Relaxed structures: YOBr on MoTe2

In the stack, the two sheets are strained by up to about 3% to share a cell.

The stack (Br24Mo16O24Te32Y24), relaxed in r2SCAN+rVV10:
120
Lattice="12.1732 0 0 5.4877 14.3432 0 0 0 26.9438" pbc="T T F"
Te 5 1.787 7.003
Te 11.087 1.787 7.003
Te 1.882 3.58 7.004
Te 7.969 3.58 7.002
Te 4.85 5.373 7.003
Te 10.938 5.373 7.003
Te 7.82 7.166 7.002
Te 13.905 7.166 7.005
Te 4.701 8.958 7.002
Te 10.788 8.959 7.005
Te 7.67 10.752 7.003
Te 13.755 10.751 7.003
Te 10.637 12.544 7.005
Te 16.724 12.545 7.001
Te 7.52 14.337 7.005
Te 13.606 14.338 7.002
Mo 6.079 0.012 8.795
Mo 12.168 0.012 8.796
Mo 2.962 1.804 8.798
Mo 9.05 1.807 8.794
Mo 5.931 3.6 8.795
Mo 12.018 3.596 8.797
Mo 2.812 5.392 8.797
Mo 8.9 5.388 8.794
Mo 5.782 7.183 8.793
Mo 11.867 7.184 8.798
Mo 8.75 8.976 8.795
Mo 14.837 8.977 8.796
Mo 5.631 10.769 8.791
Mo 11.719 10.769 8.8
Mo 8.6 12.562 8.799
Mo 14.685 12.562 8.791
Te 5.003 1.792 10.586
Te 11.086 1.785 10.592
Te 1.884 3.581 10.591
Te 7.967 3.58 10.59
Te 4.849 5.376 10.59
Te 10.938 5.369 10.588
Te 7.822 7.161 10.583
Te 13.905 7.169 10.594
Te 4.706 8.958 10.584
Te 10.786 8.959 10.594
Te 7.665 10.749 10.588
Te 13.76 10.754 10.591
Te 10.64 12.545 10.596
Te 16.72 12.543 10.58
Te 7.52 14.335 10.596
Te 13.606 14.341 10.579
Br 4.594 0.763 14.364
Br 0.996 1.963 14.359
Br 9.57 3.158 14.358
Br 5.97 4.35 14.358
Br 2.37 5.546 14.358
Br 10.941 6.748 14.36
Br 7.336 7.945 14.366
Br 3.734 9.136 14.366
Br 12.309 10.33 14.36
Br 8.715 11.528 14.362
Br 5.117 12.722 14.371
Br 13.686 13.911 14.372
Y 10.684 0.768 16.02
Y 7.082 1.963 16.02
Y 3.482 3.158 16.019
Y 12.055 4.353 16.019
Y 8.454 5.548 16.02
Y 4.853 6.744 16.02
Y 13.427 7.94 16.018
Y 9.827 9.135 16.019
Y 6.226 10.33 16.02
Y 14.798 11.525 16.02
Y 11.197 12.72 16.019
Y 7.598 13.915 16.019
O 6.396 0.17 17.148
O 2.796 1.365 17.148
O 11.369 2.561 17.147
O 7.768 3.756 17.148
O 4.168 4.951 17.148
O 12.741 6.147 17.147
O 9.14 7.342 17.148
O 5.54 8.536 17.148
O 14.112 9.732 17.148
O 10.512 10.927 17.149
O 6.912 12.122 17.149
O 15.485 13.318 17.148
O 0.31 0.17 17.16
O 8.883 1.365 17.159
O 5.282 2.561 17.159
O 1.681 3.756 17.159
O 10.255 4.951 17.158
O 6.654 6.146 17.158
O 3.053 7.341 17.159
O 11.627 8.536 17.159
O 8.026 9.732 17.159
O 4.425 10.927 17.16
O 12.998 12.122 17.16
O 9.398 13.318 17.16
Y 4.596 0.767 18.288
Y 0.996 1.963 18.288
Y 9.569 3.158 18.288
Y 5.968 4.353 18.289
Y 2.368 5.549 18.288
Y 10.941 6.744 18.288
Y 7.34 7.94 18.288
Y 3.74 9.135 18.288
Y 12.312 10.33 18.288
Y 8.712 11.525 18.289
Y 5.112 12.72 18.288
Y 13.684 13.915 18.288
Br 10.683 0.768 19.946
Br 7.083 1.963 19.947
Br 3.482 3.158 19.946
Br 12.054 4.354 19.946
Br 8.455 5.549 19.947
Br 4.854 6.744 19.946
Br 13.426 7.939 19.946
Br 9.827 9.134 19.947
Br 6.226 10.329 19.946
Br 14.798 11.525 19.946
Br 11.199 12.72 19.947
Br 7.598 13.915 19.946
